Relaxed structures: P-1 HfZrO4(001) [baddeleyite (001)] on Fm-3m SrSe(100)

4 cells of HfZrO4(001) on 5 of SrSe(100), with [010] along [01-3]; the film is strained by −3.4% and −4.9% in the plane and +4.1% along its normal. The learned potential PET-MAD placed the film on the substrate, for up to three pairs of terminations. DFT then relaxed up to 6 Å on each side of the interface, with the rest of the substrate held and the rest of the film rigid, and the same atoms of each slab alone.

The interface (32 Hf, 128 O, 30 Se, 30 Sr and 32 Zr atoms), relaxed in r2SCAN+rVV10:
252
Lattice="4.4203 8.8405 0 -8.8405 4.4203 0 0 0 53.76" pbc="T T F"
Se 0.001 0.004 7.331
Se -4.42 4.425 7.331
Se 0.001 4.425 7.331
Se -4.42 8.845 7.331
Se 0.001 8.845 7.331
Sr -2.209 2.214 7.413
Sr -6.629 6.634 7.413
Sr -2.209 6.634 7.413
Sr 2.212 6.634 7.413
Sr -2.209 11.054 7.413
Se -2.21 2.214 10.476
Sr -8.835 4.425 10.45
Sr -4.415 4.425 10.45
Sr 0.005 4.425 10.45
Se -6.63 6.634 10.476
Se -2.21 6.634 10.476
Se 2.211 6.634 10.476
Sr -4.415 8.845 10.45
Sr 0.005 8.845 10.45
Se -2.21 11.054 10.476
Se 0 0 13.586
Sr -2.21 2.21 13.586
Se -4.42 4.42 13.586
Se 0 4.42 13.586
Sr -6.63 6.63 13.586
Sr -2.21 6.63 13.586
Sr 2.21 6.63 13.586
Se -4.42 8.841 13.586
Se 0 8.841 13.586
Sr -2.21 11.051 13.586
Sr 0 0 16.712
Se -2.21 2.21 16.712
Sr -4.42 4.42 16.712
Sr 0 4.42 16.712
Se -6.63 6.63 16.712
Se -2.21 6.63 16.712
Se 2.21 6.63 16.712
Sr -4.42 8.841 16.712
Sr 0 8.841 16.712
Se -2.21 11.051 16.712
Se 0.037 8.83 19.717
Sr -2.192 2.233 19.791
Sr -6.645 6.637 19.845
Sr 2.25 6.613 19.796
Sr -2.207 6.653 19.836
Sr -2.208 11.041 19.842
Se -8.818 4.423 19.872
Se 0.033 4.43 19.88
Se -4.446 4.467 19.858
Se -4.439 8.815 19.906
Sr 0.127 8.91 22.727
Se -2.212 2.24 22.772
Se 2.244 6.579 22.885
Se -2.131 6.744 22.901
Se -2.076 11.03 22.893
Sr -4.388 4.388 22.975
Sr -0.151 4.513 23.031
Sr 4.33 8.726 23.061
Sr -4.205 8.921 23.212
Se -6.822 6.5 23.486
O -5.791 8.735 25.216
O 0.52 9.086 25.171
O -4.33 11.401 25.209
O -0.687 1.196 25.42
O -5.592 4.043 25.441
O -2.214 4.416 25.387
O 0.539 6.108 25.439
O -3.071 8.422 25.547
Zr 2.611 6.214 25.638
Zr -7.791 6.305 26.011
Zr -1.149 8.49 26.127
Hf -2.732 11.809 26.302
Hf 2.011 9.649 26.405
Zr -3.891 4.135 26.475
Hf -0.738 5.144 26.564
Hf -4.641 7.894 26.635
O 0.371 3.511 26.848
O -1.61 10.269 26.885
O -4.005 6.017 27.009
O 2.618 7.842 26.968
O -7.753 4.73 27.317
O -3.352 2.388 27.389
O -1.361 6.937 27.44
O -5.659 9.444 27.65
O -6.354 6.834 27.739
O 0.249 8.897 27.849
O -2.174 4.534 28.022
O -3.819 11.271 28.006
O -1.336 1.266 28.217
O -5.509 3.645 28.152
O 0.571 5.608 28.318
O -3.563 8.082 28.376
Hf 3.854 8.33 28.722
Hf 1.653 3.995 28.796
Hf -0.562 10.58 28.763
Hf -2.837 6.248 28.893
Zr -1.935 2.91 29.236
Zr -6.369 5.194 29.158
Zr 0.272 7.366 29.215
Zr -4.186 9.728 29.294
O -0.025 3.328 29.665
O -4.494 5.662 29.74
O 2.211 7.716 29.652
O -2.191 10.049 29.72
O -8.225 4.925 30.127
O -3.811 2.72 30.185
O -1.592 7.165 30.226
O -6.061 9.341 30.266
O -6.644 6.961 30.51
O 0.023 9.165 30.539
O -2.231 4.771 30.571
O -4.442 11.409 30.583
O -1.596 1.978 31.118
O -6.016 4.188 31.118
O 0.614 6.398 31.118
O -3.806 8.608 31.118
Zr 0.365 2.27 31.526
Zr -4.055 4.48 31.526
Zr 2.576 6.69 31.526
Zr -1.845 8.9 31.526
Hf -1.05 5.734 31.964
Hf -5.471 7.944 31.964
Hf 1.16 10.154 31.964
Hf -3.261 12.364 31.964
O -0.103 4.007 32.376
O -4.523 6.217 32.376
O 2.107 8.427 32.376
O -2.313 10.637 32.376
O 0.263 0.734 32.958
O -4.157 2.945 32.958
O 2.473 5.155 32.958
O -1.947 7.365 32.958
O -2.595 4.881 33.246
O -7.015 7.091 33.246
O -0.385 9.302 33.246
O -4.805 11.512 33.246
O -2.225 1.611 33.825
O -6.646 3.822 33.825
O -0.015 6.032 33.825
O -4.436 8.242 33.825
Hf 0.931 4.305 34.239
Hf -3.489 6.515 34.239
Hf 3.141 8.725 34.239
Hf -1.279 10.935 34.239
Zr -2.695 3.348 34.678
Zr -7.116 5.558 34.678
Zr -0.485 7.768 34.678
Zr -4.905 9.978 34.678
O -0.733 3.64 35.086
O -5.154 5.85 35.086
O 1.477 8.06 35.086
O -2.943 10.27 35.086
O -0.142 0.877 35.676
O -4.562 3.088 35.676
O 2.068 5.298 35.676
O -2.352 7.508 35.676
O -2.927 5.119 35.969
O -7.347 7.329 35.969
O -0.717 9.539 35.969
O -5.137 11.749 35.969
O -2.336 2.36 36.558
O -6.756 4.57 36.558
O -0.126 6.78 36.558
O -4.546 8.99 36.558
Zr -0.375 2.652 36.966
Zr -4.795 4.862 36.966
Zr 1.835 7.072 36.966
Zr -2.585 9.282 36.966
Hf -1.791 6.116 37.404
Hf -6.211 8.326 37.404
Hf 0.42 10.536 37.404
Hf -4.001 12.746 37.404
O -0.843 4.389 37.816
O -5.263 6.599 37.816
O 1.367 8.809 37.816
O -3.053 11.019 37.816
O -0.477 1.116 38.398
O -4.897 3.326 38.398
O 1.733 5.537 38.398
O -2.687 7.747 38.398
O 1.085 3.053 38.686
O -3.335 5.263 38.686
O 3.295 7.473 38.686
O -1.125 9.683 38.686
O -2.965 1.993 39.265
O -7.386 4.204 39.265
O -0.755 6.414 39.265
O -5.176 8.624 39.265
Hf 0.191 4.687 39.679
Hf -4.23 6.897 39.679
Hf 2.401 9.107 39.679
Hf -2.019 11.317 39.679
Zr -3.435 3.729 40.118
Zr -7.856 5.94 40.118
Zr -1.225 8.15 40.118
Zr -5.646 10.36 40.118
O -1.474 4.022 40.526
O -5.894 6.232 40.526
O 0.737 8.442 40.526
O -3.684 10.652 40.526
O -0.847 1.223 41.094
O -5.267 3.433 41.094
O 1.363 5.643 41.094
O -3.057 7.854 41.094
O 0.734 3.256 41.476
O -3.686 5.466 41.476
O 2.944 7.676 41.476
O -1.476 9.886 41.476
O -3.04 2.612 41.926
O -7.46 4.822 41.926
O -0.83 7.032 41.926
O -5.25 9.242 41.926
Zr -1.134 3.016 42.439
Zr -5.554 5.226 42.439
Zr 1.077 7.437 42.439
Zr -3.344 9.647 42.439
Hf 1.937 4.244 42.833
Hf -2.483 6.454 42.833
Hf 4.147 8.664 42.833
Hf -0.273 10.874 42.833
O -1.644 4.692 43.385
O -6.064 6.902 43.385
O 0.566 9.112 43.385
O -3.854 11.322 43.385
O -1.088 1.449 43.757
O -5.508 3.659 43.757
O 1.122 5.869 43.757
O -3.298 8.079 43.757
O 0.392 3.472 44.305
O -4.029 5.682 44.305
O 2.602 7.892 44.305
O -1.819 10.103 44.305
O -3.433 2.438 44.603
O -7.853 4.648 44.603
O -1.222 6.858 44.603
O -5.643 9.068 44.603
Hf -0.473 5.126 45.221
Hf -4.894 7.336 45.221
Hf 1.737 9.546 45.221
Hf -2.684 11.756 45.221
Zr 0.495 1.853 45.528
Zr -3.926 4.063 45.528
Zr 2.705 6.273 45.528
Zr -1.716 8.483 45.528
O -2.069 4.463 46.218
O -6.489 6.673 46.218
O 0.141 8.883 46.218
O -4.279 11.093 46.218
O -1.171 1.249 46.43
O -5.591 3.459 46.43
O 1.039 5.67 46.43
O -3.381 7.88 46.43

The strained slab of P-1 HfZrO4(001) [baddeleyite (001)] alone (32 Hf, 128 O and 32 Zr atoms), relaxed in r2SCAN+rVV10:
192
Lattice="4.4203 8.8405 0 -8.8405 4.4203 0 0 0 34.56" pbc="T T F"
O -6.005 7.202 6.679
O 0.627 9.413 6.678
O -0.575 1.517 6.828
O -2.364 4.341 6.833
O -2.783 8.143 6.829
O -4.574 10.967 6.836
O -6.041 4.081 6.881
O 0.581 6.304 6.885
Zr -7.585 6.34 7.561
Zr -0.95 8.546 7.559
Zr -4.188 4.092 7.715
Zr 2.44 6.302 7.715
Hf -0.804 5.114 7.808
Hf -4.455 7.741 7.795
Hf 2.175 9.95 7.795
Hf -3.011 11.741 7.807
O 0.492 3.663 8.293
O -1.717 10.287 8.295
O -3.998 5.896 8.446
O 2.636 8.105 8.445
O -3.385 2.55 8.823
O -5.595 9.182 8.823
O -7.859 4.695 8.856
O -1.23 6.906 8.862
O -6.422 6.764 9.352
O 0.213 8.973 9.351
O -1.889 4.609 9.489
O -4.093 11.24 9.49
O -5.563 3.668 9.56
O 1.069 5.88 9.56
O -1.325 1.403 9.709
O -3.538 8.033 9.71
Hf 1.634 4.013 10.2
Hf -0.575 10.641 10.199
Hf -2.787 6.241 10.284
Hf 3.845 8.45 10.283
Zr -1.943 3.014 10.711
Zr -6.346 5.197 10.659
Zr 0.284 7.408 10.66
Zr -4.153 9.645 10.711
O -0.003 3.46 11.149
O -2.212 10.088 11.149
O -4.444 5.65 11.171
O 2.188 7.86 11.17
O -3.819 2.753 11.633
O -8.215 4.973 11.649
O -6.028 9.384 11.633
O -1.585 7.183 11.651
O -2.223 4.796 12.041
O -6.628 6.993 12.007
O 0.003 9.203 12.007
O -4.433 11.426 12.041
O -1.584 2.006 12.574
O -6.004 4.216 12.574
O 0.627 6.426 12.574
O -3.794 8.636 12.574
Zr 0.378 2.298 12.982
Zr -4.043 4.508 12.982
Zr 2.588 6.718 12.982
Zr -1.833 8.928 12.982
Hf -1.038 5.762 13.42
Hf -5.458 7.972 13.42
Hf 1.172 10.182 13.42
Hf -3.248 12.392 13.42
O -0.091 4.035 13.832
O -4.511 6.245 13.832
O 2.119 8.455 13.832
O -2.301 10.665 13.832
O 0.275 0.762 14.414
O -4.145 2.973 14.414
O 2.485 5.183 14.414
O -1.935 7.393 14.414
O -2.583 4.909 14.702
O -7.003 7.119 14.702
O -0.372 9.329 14.702
O -4.793 11.54 14.702
O -2.213 1.639 15.281
O -6.633 3.85 15.281
O -0.003 6.06 15.281
O -4.423 8.27 15.281
Hf 0.943 4.333 15.695
Hf -3.477 6.543 15.695
Hf 3.153 8.753 15.695
Hf -1.267 10.963 15.695
Zr -2.683 3.376 16.134
Zr -7.103 5.586 16.134
Zr -0.473 7.796 16.134
Zr -4.893 10.006 16.134
O -0.721 3.668 16.542
O -5.141 5.878 16.542
O 1.489 8.088 16.542
O -2.931 10.298 16.542
O -0.13 0.905 17.132
O -4.55 3.116 17.132
O 2.08 5.326 17.132
O -2.34 7.536 17.132
O -2.915 5.147 17.426
O -7.335 7.357 17.426
O -0.705 9.567 17.426
O -5.125 11.777 17.426
O -2.324 2.388 18.015
O -6.744 4.598 18.015
O -0.114 6.808 18.015
O -4.534 9.018 18.015
Zr -0.363 2.68 18.422
Zr -4.783 4.89 18.422
Zr 1.848 7.1 18.422
Zr -2.573 9.31 18.422
Hf -1.778 6.144 18.86
Hf -6.199 8.354 18.86
Hf 0.432 10.564 18.86
Hf -3.989 12.774 18.86
O -0.831 4.417 19.272
O -5.251 6.627 19.272
O 1.379 8.837 19.272
O -3.041 11.047 19.272
O -0.465 1.144 19.854
O -4.885 3.354 19.854
O 1.745 5.565 19.854
O -2.675 7.775 19.854
O 1.098 3.081 20.143
O -3.323 5.291 20.143
O 3.308 7.501 20.143
O -1.113 9.711 20.143
O -2.953 2.021 20.721
O -7.374 4.231 20.721
O -0.743 6.442 20.721
O -5.163 8.652 20.721
Hf 0.203 4.715 21.136
Hf -4.217 6.925 21.136
Hf 2.413 9.135 21.136
Hf -2.007 11.345 21.136
Zr -3.423 3.758 21.575
Zr -7.843 5.968 21.575
Zr -1.213 8.178 21.575
Zr -5.633 10.388 21.575
O -1.461 4.05 21.982
O -5.881 6.26 21.982
O 0.749 8.47 21.982
O -3.671 10.68 21.982
O -0.835 1.251 22.55
O -5.255 3.461 22.55
O 1.376 5.671 22.55
O -3.045 7.881 22.55
O 0.746 3.284 22.933
O -3.674 5.494 22.933
O 2.956 7.704 22.933
O -1.464 9.914 22.933
O -3.028 2.64 23.382
O -7.448 4.85 23.382
O -0.818 7.06 23.382
O -5.238 9.271 23.382
Zr -1.121 3.044 23.895
Zr -5.542 5.254 23.895
Zr 1.089 7.465 23.895
Zr -3.332 9.675 23.895
Hf 1.949 4.272 24.289
Hf -2.471 6.482 24.289
Hf 4.16 8.692 24.289
Hf -0.261 10.902 24.289
O -1.632 4.72 24.842
O -6.052 6.93 24.842
O 0.578 9.14 24.842
O -3.842 11.35 24.842
O -1.076 1.477 25.214
O -5.496 3.687 25.214
O 1.134 5.897 25.214
O -3.286 8.107 25.214
O 0.404 3.5 25.761
O -4.017 5.71 25.761
O 2.614 7.92 25.761
O -1.806 10.131 25.761
O -3.42 2.466 26.059
O -7.841 4.676 26.059
O -1.21 6.886 26.059
O -5.63 9.096 26.059
Hf -0.461 5.154 26.678
Hf -4.882 7.364 26.678
Hf 1.749 9.574 26.678
Hf -2.671 11.784 26.678
Zr 0.507 1.881 26.985
Zr -3.913 4.091 26.985
Zr 2.717 6.301 26.985
Zr -1.703 8.511 26.985
O -2.057 4.491 27.674
O -6.477 6.701 27.674
O 0.154 8.911 27.674
O -4.267 11.121 27.674
O -1.159 1.277 27.886
O -5.579 3.487 27.886
O 1.051 5.697 27.886
O -3.369 7.908 27.886

The interface (32 Hf, 128 O, 30 Se, 30 Sr and 32 Zr atoms), relaxed in r2SCAN+rVV10:
252
Lattice="4.4203 8.8405 0 -8.8405 4.4203 0 0 0 53.76" pbc="T T F"
Se 0.001 0.004 7.267
Sr -2.209 2.214 7.349
Se -4.42 4.425 7.267
Se 0.001 4.425 7.267
Sr -6.629 6.634 7.349
Sr -2.209 6.634 7.349
Sr 2.212 6.634 7.349
Se -4.42 8.845 7.267
Se 0.001 8.845 7.267
Sr -2.209 11.054 7.349
Se -2.21 2.214 10.412
Sr -8.835 4.425 10.387
Sr -4.415 4.425 10.387
Sr 0.005 4.425 10.387
Se -6.63 6.634 10.412
Se -2.21 6.634 10.412
Se 2.211 6.634 10.412
Sr -4.415 8.845 10.387
Sr 0.005 8.845 10.387
Se -2.21 11.054 10.412
Se 0 0 13.523
Sr -2.21 2.21 13.523
Se -4.42 4.42 13.523
Se 0 4.42 13.523
Sr -6.63 6.63 13.523
Sr -2.21 6.63 13.523
Sr 2.21 6.63 13.523
Se -4.42 8.841 13.523
Se 0 8.841 13.523
Sr -2.21 11.051 13.523
Sr 0 0 16.648
Se -2.21 2.21 16.648
Sr -4.42 4.42 16.648
Sr 0 4.42 16.648
Se -6.63 6.63 16.648
Se -2.21 6.63 16.648
Se 2.21 6.63 16.648
Sr -4.42 8.841 16.648
Sr 0 8.841 16.648
Se -2.21 11.051 16.648
Sr 2.207 6.659 19.714
Se -4.402 8.839 19.739
Se 0.017 0.033 19.825
Sr -2.203 2.244 19.776
Se 0.012 4.428 19.801
Se -4.443 4.459 19.762
Sr -6.646 6.646 19.767
Sr -2.188 6.644 19.777
Se -0.018 8.891 19.785
Sr -2.211 11.089 19.81
Se 2.226 6.594 22.668
Se -2.233 2.393 22.834
Sr -4.353 8.893 22.793
Sr -4.372 4.455 22.86
Se -2.222 6.707 22.91
Sr 0.029 8.918 22.936
Sr 0.007 4.581 22.988
Se -6.588 6.596 23.045
Sr 4.238 8.782 23.033
Se -2.18 11.123 23.178
O -3.619 8.361 25.145
O -0.976 1.206 25.189
O -5.219 4.552 25.273
O -4.635 11.622 25.34
O -2.201 4.768 25.379
O -0.26 9.625 25.362
O 0.761 3.3 25.516
O 0.754 6.542 25.456
Hf -6.535 6.077 25.71
Hf -1.423 3.042 26.01
Zr -3.104 6.482 25.973
Zr -5.132 2.692 26.167
Hf -3.909 9.962 26.214
Hf 0.171 8.114 26.526
Zr 3.744 8.686 26.533
Zr 1.189 4.961 26.6
O -5.09 6.797 26.811
O -3.226 2.6 26.855
O -7.596 4.912 26.886
O -1.51 7.193 26.94
O -5.706 9.591 26.98
O -2.428 10.972 27.174
O 1.912 8.535 27.516
O -0.631 4.255 27.56
O -1.02 1.778 27.859
O -3.446 8.752 27.92
O -5.372 3.937 27.956
O -3.03 5.699 28.095
O 0.758 6.407 28.1
O 1.703 3.438 28.221
O -0.351 9.654 28.153
O -4.736 12.023 28.348
Zr -2.893 1.506 28.726
Zr -5.199 8.162 28.724
Zr -7.256 3.755 28.765
Zr -1.114 5.904 28.783
Hf 0.131 2.798 29.238
Hf -2.049 9.374 29.24
Hf -4.318 4.878 29.327
Hf 2.314 7.146 29.287
O -3.375 3.174 29.712
O -7.786 5.452 29.651
O -5.687 9.793 29.733
O -1.302 7.6 29.771
O -5.205 6.598 30.129
O -0.787 4.444 30.233
O 1.459 8.839 30.201
O -2.93 11.022 30.163
O -1.394 1.941 30.555
O -5.866 4.138 30.583
O -3.636 8.565 30.573
O 0.844 6.392 30.667
O 1.194 3.081 31.116
O -3.226 5.292 31.116
O 3.404 7.502 31.116
O -1.016 9.712 31.116
Hf -2.28 3.565 31.53
Hf -6.701 5.775 31.53
Hf -0.07 7.985 31.53
Hf -4.491 10.195 31.53
Zr 0.724 4.817 31.969
Zr -3.697 7.028 31.969
Zr 2.934 9.238 31.969
Zr -1.486 11.448 31.969
O -3.945 2.899 32.377
O -8.365 5.11 32.377
O -1.735 7.32 32.377
O -6.155 9.53 32.377
O -1.143 4.558 32.967
O -5.563 6.768 32.967
O 1.067 8.978 32.967
O -3.353 11.188 32.967
O -1.718 2.168 33.261
O -6.138 4.379 33.261
O 0.492 6.589 33.261
O -3.928 8.799 33.261
O 1.083 3.83 33.85
O -3.337 6.04 33.85
O 3.293 8.25 33.85
O -1.127 10.46 33.85
Zr -3.586 1.912 34.258
Zr -8.006 4.122 34.258
Zr -1.376 6.332 34.258
Zr -5.796 8.542 34.258
Hf -0.582 3.165 34.695
Hf -5.002 5.375 34.695
Hf 1.628 7.585 34.695
Hf -2.792 9.796 34.695
O 0.366 1.439 35.108
O -4.054 3.649 35.108
O 2.576 5.859 35.108
O -1.844 8.069 35.108
O -1.478 4.796 35.689
O -5.899 7.007 35.689
O 0.732 9.217 35.689
O -3.688 11.427 35.689
O -2.126 2.313 35.978
O -6.546 4.523 35.978
O 0.084 6.733 35.978
O -4.336 8.943 35.978
O 0.454 3.463 36.556
O -3.967 5.674 36.556
O 2.664 7.884 36.556
O -1.757 10.094 36.556
Hf -3.021 3.947 36.971
Hf -7.441 6.157 36.971
Hf -0.81 8.367 36.971
Hf -5.231 10.577 36.971
Zr -0.016 5.199 37.41
Zr -4.437 7.41 37.41
Zr 2.194 9.62 37.41
Zr -2.227 11.83 37.41
O -0.265 1.071 37.817
O -4.685 3.281 37.817
O 1.946 5.492 37.817
O -2.475 7.702 37.817
O -1.883 4.94 38.408
O -6.304 7.15 38.408
O 0.327 9.36 38.408
O -4.093 11.57 38.408
O -2.458 2.55 38.701
O -6.878 4.761 38.701
O -0.248 6.971 38.701
O -4.668 9.181 38.701
O 0.343 4.212 39.29
O -4.077 6.422 39.29
O 2.553 8.632 39.29
O -1.867 10.842 39.29
Zr -4.326 2.293 39.698
Zr -8.746 4.504 39.698
Zr -2.116 6.714 39.698
Zr -6.536 8.924 39.698
Hf -1.322 3.547 40.136
Hf -5.742 5.757 40.136
Hf 0.888 7.967 40.136
Hf -3.532 10.178 40.136
O -0.374 1.821 40.548
O -4.795 4.031 40.548
O 1.836 6.241 40.548
O -2.584 8.451 40.548
O -2.17 5.179 41.105
O -6.59 7.389 41.105
O 0.04 9.6 41.105
O -4.38 11.81 41.105
O -2.849 2.73 41.484
O -7.27 4.94 41.484
O -0.639 7.151 41.484
O -5.059 9.361 41.484
O -0.164 3.897 41.925
O -4.584 6.107 41.925
O 2.047 8.317 41.925
O -2.374 10.527 41.925
Hf 0.659 2.146 42.443
Hf -3.762 4.356 42.443
Hf 2.869 6.566 42.443
Hf -1.552 8.776 42.443
Zr -0.683 5.573 42.841
Zr -5.104 7.783 42.841
Zr 1.527 9.993 42.841
Zr -2.893 12.203 42.841
O -0.977 1.556 43.397
O -5.397 3.766 43.397
O 1.234 5.977 43.397
O -3.187 8.187 43.397
O -2.481 5.227 43.766
O -6.901 7.437 43.766
O -0.27 9.647 43.766
O -4.691 11.857 43.766
O -3.222 2.858 44.325
O -7.642 5.068 44.325
O -1.012 7.278 44.325
O -5.432 9.488 44.325
O -0.248 4.312 44.616
O -4.669 6.522 44.616
O 1.962 8.732 44.616
O -2.459 10.943 44.616
Zr -0.639 0.354 45.282
Zr -5.06 2.564 45.282
Zr 1.571 4.774 45.282
Zr -2.849 6.985 45.282
Hf -1.859 3.747 45.508
Hf -6.279 5.957 45.508
Hf 0.351 8.167 45.508
Hf -4.069 10.377 45.508
O -1.11 2.043 46.247
O -5.53 4.253 46.247
O 1.1 6.464 46.247
O -3.32 8.674 46.247
O -2.391 5.404 46.446
O -6.811 7.614 46.446
O -0.18 9.824 46.446
O -4.601 12.034 46.446

The strained slab of P-1 HfZrO4(001) [baddeleyite (001)] alone (32 Hf, 128 O and 32 Zr atoms), relaxed in r2SCAN+rVV10:
192
Lattice="4.4203 8.8405 0 -8.8405 4.4203 0 0 0 34.56" pbc="T T F"
O -5.646 3.567 6.679
O 0.992 5.783 6.68
O -1.114 2.454 6.845
O -6.624 7.008 6.792
O -3.323 9.083 6.845
O -0.002 9.216 6.79
O -3.123 5.457 6.868
O 3.53 7.673 6.861
Hf -5.912 5.318 7.593
Hf 0.711 7.529 7.594
Zr 1.461 4.163 7.736
Zr -0.752 10.791 7.735
Zr -0.858 0.68 7.757
Hf -2.085 3.993 7.766
Zr -3.074 7.31 7.759
Hf -4.292 10.623 7.765
O -7.752 4.924 8.294
O -1.128 7.127 8.29
O -3.406 2.714 8.408
O -5.615 9.347 8.409
O -0.365 4.256 8.845
O -4.748 6.522 8.848
O 1.885 8.733 8.84
O -2.576 10.885 8.848
O -5.542 4.164 9.362
O 1.085 6.379 9.363
O -1.097 1.818 9.488
O -3.306 8.447 9.489
O -2.57 5.284 9.561
O -4.78 11.919 9.56
O -7.061 7.684 9.687
O -0.43 9.887 9.685
Zr -7.359 3.788 10.212
Zr -0.73 5.997 10.214
Zr -2.966 1.563 10.267
Zr -5.176 8.194 10.269
Hf 0.13 2.82 10.71
Hf -4.256 5.033 10.665
Hf 2.376 7.244 10.664
Hf -2.08 9.451 10.71
O -3.476 3.249 11.17
O -7.898 5.442 11.159
O -1.268 7.651 11.159
O -5.685 9.882 11.17
O -0.773 4.465 11.643
O -5.187 6.652 11.646
O 1.444 8.862 11.644
O -2.983 11.096 11.643
O -1.448 2 12.033
O -5.85 4.205 11.997
O 0.781 6.415 11.997
O -3.658 8.631 12.033
O 1.177 3.135 12.554
O -3.243 5.345 12.554
O 3.387 7.556 12.554
O -1.033 9.766 12.554
Hf -2.297 3.619 12.969
Hf -6.718 5.829 12.969
Hf -0.087 8.039 12.969
Hf -4.508 10.249 12.969
Zr 0.707 4.871 13.408
Zr -3.713 7.082 13.408
Zr 2.917 9.292 13.408
Zr -1.503 11.502 13.408
O -3.962 2.953 13.815
O -8.382 5.163 13.815
O -1.751 7.374 13.815
O -6.172 9.584 13.815
O -1.16 4.612 14.405
O -5.58 6.822 14.405
O 1.05 9.032 14.405
O -3.37 11.242 14.405
O -1.735 2.222 14.699
O -6.155 4.433 14.699
O 0.475 6.643 14.699
O -3.945 8.853 14.699
O 1.066 3.884 15.288
O -3.354 6.094 15.288
O 3.277 8.304 15.288
O -1.144 10.514 15.288
Zr -3.603 1.965 15.696
Zr -8.023 4.176 15.696
Zr -1.393 6.386 15.696
Zr -5.813 8.596 15.696
Hf -0.598 3.219 16.134
Hf -5.019 5.429 16.134
Hf 1.612 7.639 16.134
Hf -2.809 9.85 16.134
O 0.349 1.492 16.546
O -4.071 3.703 16.546
O 2.559 5.913 16.546
O -1.861 8.123 16.546
O -1.495 4.85 17.128
O -5.915 7.06 17.128
O 0.715 9.271 17.128
O -3.705 11.481 17.128
O -2.143 2.367 17.416
O -6.563 4.577 17.416
O 0.067 6.787 17.416
O -4.353 8.997 17.416
O 0.437 3.517 17.995
O -3.983 5.727 17.995
O 2.647 7.938 17.995
O -1.773 10.148 17.995
Hf -3.038 4.001 18.409
Hf -7.458 6.211 18.409
Hf -0.827 8.421 18.409
Hf -5.248 10.631 18.409
Zr -0.033 5.253 18.848
Zr -4.454 7.464 18.848
Zr 2.177 9.674 18.848
Zr -2.243 11.884 18.848
O -0.281 1.125 19.256
O -4.702 3.335 19.256
O 1.929 5.545 19.256
O -2.491 7.756 19.256
O -1.9 4.993 19.846
O -6.32 7.204 19.846
O 0.31 9.414 19.846
O -4.11 11.624 19.846
O -2.475 2.604 20.139
O -6.895 4.814 20.139
O -0.265 7.025 20.139
O -4.685 9.235 20.139
O 0.326 4.266 20.728
O -4.094 6.476 20.728
O 2.536 8.686 20.728
O -1.884 10.896 20.728
Zr -4.343 2.347 21.136
Zr -8.763 4.558 21.136
Zr -2.133 6.768 21.136
Zr -6.553 8.978 21.136
Hf -1.339 3.601 21.574
Hf -5.759 5.811 21.574
Hf 0.872 8.021 21.574
Hf -3.549 10.231 21.574
O -0.391 1.875 21.986
O -4.811 4.085 21.986
O 1.819 6.295 21.986
O -2.601 8.505 21.986
O -2.187 5.233 22.543
O -6.607 7.443 22.543
O 0.024 9.653 22.543
O -4.397 11.864 22.543
O -2.866 2.784 22.923
O -7.287 4.994 22.923
O -0.656 7.204 22.923
O -5.076 9.415 22.923
O -0.18 3.951 23.363
O -4.601 6.161 23.363
O 2.03 8.371 23.363
O -2.39 10.581 23.363
Hf 0.642 2.2 23.882
Hf -3.779 4.41 23.882
Hf 2.852 6.62 23.882
Hf -1.568 8.83 23.882
Zr -0.7 5.627 24.279
Zr -5.12 7.837 24.279
Zr 1.51 10.047 24.279
Zr -2.91 12.257 24.279
O -0.994 1.61 24.835
O -5.414 3.82 24.835
O 1.217 6.03 24.835
O -3.204 8.241 24.835
O -2.497 5.281 25.204
O -6.918 7.491 25.204
O -0.287 9.701 25.204
O -4.708 11.911 25.204
O -3.239 2.912 25.764
O -7.659 5.122 25.764
O -1.028 7.332 25.764
O -5.449 9.542 25.764
O -0.265 4.366 26.054
O -4.686 6.576 26.054
O 1.945 8.786 26.054
O -2.475 10.996 26.054
Zr -0.656 0.408 26.721
Zr -5.077 2.618 26.721
Zr 1.554 4.828 26.721
Zr -2.866 7.039 26.721
Hf -1.876 3.801 26.947
Hf -6.296 6.011 26.947
Hf 0.334 8.221 26.947
Hf -4.086 10.431 26.947
O -1.127 2.097 27.686
O -5.547 4.307 27.686
O 1.083 6.517 27.686
O -3.337 8.727 27.686
O -2.407 5.457 27.884
O -6.828 7.668 27.884
O -0.197 9.878 27.884
O -4.617 12.088 27.884
